Relaxed structures from a DFT study of Ti(N(CH3)2)2(CH3)Cl adsorbed on Al-terminated Al3Ti(110)

They can include metastable forms and reference structures, such as a clean host or a free molecule. Learned potentials proposed many of the starting structures, and made any amorphous part.

A slab (Al66C5ClH15N2Ti19), relaxed in rev-vdW-DF2 with the first 48 atoms held:
108
Lattice="10.842 0 0 -2.7105 12.9145 0 0 0 25" pbc="T T F"
Al 1.355 2.152 6
Al 4.066 2.152 6
Al 6.776 2.152 6
Al 9.487 2.152 6
Al -1.355 6.457 6
Al 1.355 6.457 6
Al 4.066 6.457 6
Al 6.776 6.457 6
Al -1.355 10.762 6
Al 1.355 10.762 6
Al 4.066 10.762 6
Al 6.776 10.762 6
Al 0 0 7.355
Ti 2.711 0 7.355
Al 5.421 0 7.355
Ti 8.132 0 7.355
Ti 0 4.305 7.355
Al 2.71 4.305 7.355
Ti 5.421 4.305 7.355
Al 8.132 4.305 7.355
Al 0 8.61 7.355
Ti 2.711 8.61 7.355
Al 5.421 8.61 7.355
Ti 8.131 8.61 7.355
Al 1.355 2.152 8.71
Al 4.066 2.152 8.71
Al 6.776 2.152 8.71
Al 9.487 2.152 8.71
Al -1.355 6.457 8.71
Al 1.355 6.457 8.71
Al 4.066 6.457 8.71
Al 6.776 6.457 8.71
Al -1.355 10.762 8.71
Al 1.355 10.762 8.71
Al 4.066 10.762 8.71
Al 6.776 10.762 8.71
Ti 0 0 10.066
Al 2.711 0 10.066
Ti 5.421 0 10.066
Al 8.132 0 10.066
Al 0 4.305 10.066
Ti 2.71 4.305 10.066
Al 5.421 4.305 10.066
Ti 8.132 4.305 10.066
Ti 0 8.61 10.066
Al 2.711 8.61 10.066
Ti 5.421 8.61 10.066
Al 8.131 8.61 10.066
Al 1.35 2.146 11.395
Al 4.066 2.149 11.434
Al 6.777 2.157 11.352
Al 9.483 2.158 11.371
Al 4.064 6.448 11.414
Al -1.35 6.469 11.412
Al 1.358 6.458 11.416
Al 6.777 6.456 11.412
Al -1.359 10.764 11.419
Al 1.358 10.77 11.422
Al 4.068 10.756 11.364
Al 6.771 10.757 11.356
Ti 8.131 0 12.75
Ti 0.003 4.288 12.785
Ti 5.431 4.283 12.789
Ti 2.709 8.633 12.789
Ti 8.121 8.629 12.779
Ti -0.007 12.91 12.817
Al 5.436 0.02 12.891
Al 8.142 4.353 12.945
Al 5.412 8.562 12.938
Al 8.114 12.897 12.909
Al 2.72 4.238 13.049
Al -0.003 8.688 13.031
Al 6.825 2.184 13.954
Al 9.463 2.163 13.997
Al 4.092 10.745 13.977
Al 6.724 10.737 13.961
Al 1.317 2.109 14.108
Al 4.058 6.446 14.07
Al -1.348 6.474 14.066
Al 1.355 6.464 14.065
Al 6.776 6.46 14.073
Al 4.117 2.089 14.221
Al -1.424 10.786 14.188
Al 1.394 10.846 14.182
Ti 0.027 12.819 15.602
H 5.984 0.483 16.006
N 4.159 1.594 16.142
N -1.382 11.131 16.136
H 7.674 12.313 16.193
H -0.14 9.388 16.307
C 1.62 11.297 16.309
Cl 1.054 1.441 16.435
H 2.657 11.64 16.396
H 2.852 3.251 16.542
H 1.626 10.227 16.567
C 5.488 1.214 16.658
H 6.148 2.101 16.724
C 8.163 11.501 16.743
C -0.953 9.898 16.838
H 7.484 10.626 16.753
H -1.795 9.184 16.885
C 3.73 2.753 16.968
H 4.548 3.494 17.012
H 1.063 11.763 17.163
H 5.413 0.788 17.677
H 8.297 11.83 17.79
H -0.629 10.111 17.873
H 3.486 2.443 17.999

A slab (Al66C5ClH15N2Ti19), relaxed in rev-vdW-DF2 with the first 48 atoms held:
108
Lattice="10.842 0 0 -2.7105 12.9145 0 0 0 25" pbc="T T F"
Al 1.355 2.152 6
Al 4.066 2.152 6
Al 6.776 2.152 6
Al 9.487 2.152 6
Al -1.355 6.457 6
Al 1.355 6.457 6
Al 4.066 6.457 6
Al 6.776 6.457 6
Al -1.355 10.762 6
Al 1.355 10.762 6
Al 4.066 10.762 6
Al 6.776 10.762 6
Al 0 0 7.355
Ti 2.711 0 7.355
Al 5.421 0 7.355
Ti 8.132 0 7.355
Ti 0 4.305 7.355
Al 2.71 4.305 7.355
Ti 5.421 4.305 7.355
Al 8.132 4.305 7.355
Al 0 8.61 7.355
Ti 2.711 8.61 7.355
Al 5.421 8.61 7.355
Ti 8.131 8.61 7.355
Al 1.355 2.152 8.71
Al 4.066 2.152 8.71
Al 6.776 2.152 8.71
Al 9.487 2.152 8.71
Al -1.355 6.457 8.71
Al 1.355 6.457 8.71
Al 4.066 6.457 8.71
Al 6.776 6.457 8.71
Al -1.355 10.762 8.71
Al 1.355 10.762 8.71
Al 4.066 10.762 8.71
Al 6.776 10.762 8.71
Ti 0 0 10.066
Al 2.711 0 10.066
Ti 5.421 0 10.066
Al 8.132 0 10.066
Al 0 4.305 10.066
Ti 2.71 4.305 10.066
Al 5.421 4.305 10.066
Ti 8.132 4.305 10.066
Ti 0 8.61 10.066
Al 2.711 8.61 10.066
Ti 5.421 8.61 10.066
Al 8.131 8.61 10.066
Al 4.066 6.463 11.345
Al 6.777 6.463 11.342
Al 4.071 2.146 11.37
Al 6.774 2.145 11.36
Al 1.36 2.157 11.398
Al 9.489 2.158 11.45
Al 1.358 6.448 11.426
Al 9.483 6.447 11.433
Al -1.357 10.763 11.415
Al 1.35 10.751 11.413
Al 4.063 10.767 11.412
Al 6.778 10.776 11.412
Ti 5.423 4.308 12.739
Ti 2.715 0.016 12.779
Ti 8.126 0.026 12.787
Ti 0.009 4.308 12.835
Ti 2.714 8.589 12.785
Ti 8.128 8.598 12.788
Al 2.732 4.305 12.893
Al 8.12 4.294 12.883
Al 5.422 8.686 12.937
Al 2.709 12.878 12.941
Al -0.005 0.083 13.033
Al -0.002 8.529 13.073
Al 4.114 6.493 13.938
Al 6.729 6.501 13.932
Al 4.104 2.139 13.994
Al 6.748 2.134 13.97
Al 1.409 2.183 14.125
Al -1.354 10.769 14.061
Al 1.348 10.756 14.065
Al 4.064 10.773 14.076
Al 6.784 10.791 14.07
Al 1.424 6.398 14.195
Al 9.398 6.394 14.216
Al 9.468 2.248 14.264
Ti -0.005 4.434 15.643
H 7.747 4.216 15.757
H 3.184 4.491 15.943
N 9.183 5.758 16.14
N 1.585 5.91 16.128
C 9.386 2.406 16.352
H 7.066 5.721 16.405
H 0.731 7.848 16.446
Cl 1.506 2.629 16.457
C 7.937 5.034 16.458
H 3.668 6.106 16.525
H 9.87 1.461 16.645
H 8.309 2.321 16.559
C 2.872 5.332 16.569
H -1.018 7.725 16.715
C 1.428 7.151 16.924
H 2.397 7.677 16.978
H 9.757 3.149 17.097
C 9.204 6.904 17.082
H 8.182 7.308 17.183
H 7.969 4.633 17.488
H 2.81 4.986 17.616
H 1.093 6.944 17.955
H -1.291 6.604 18.086
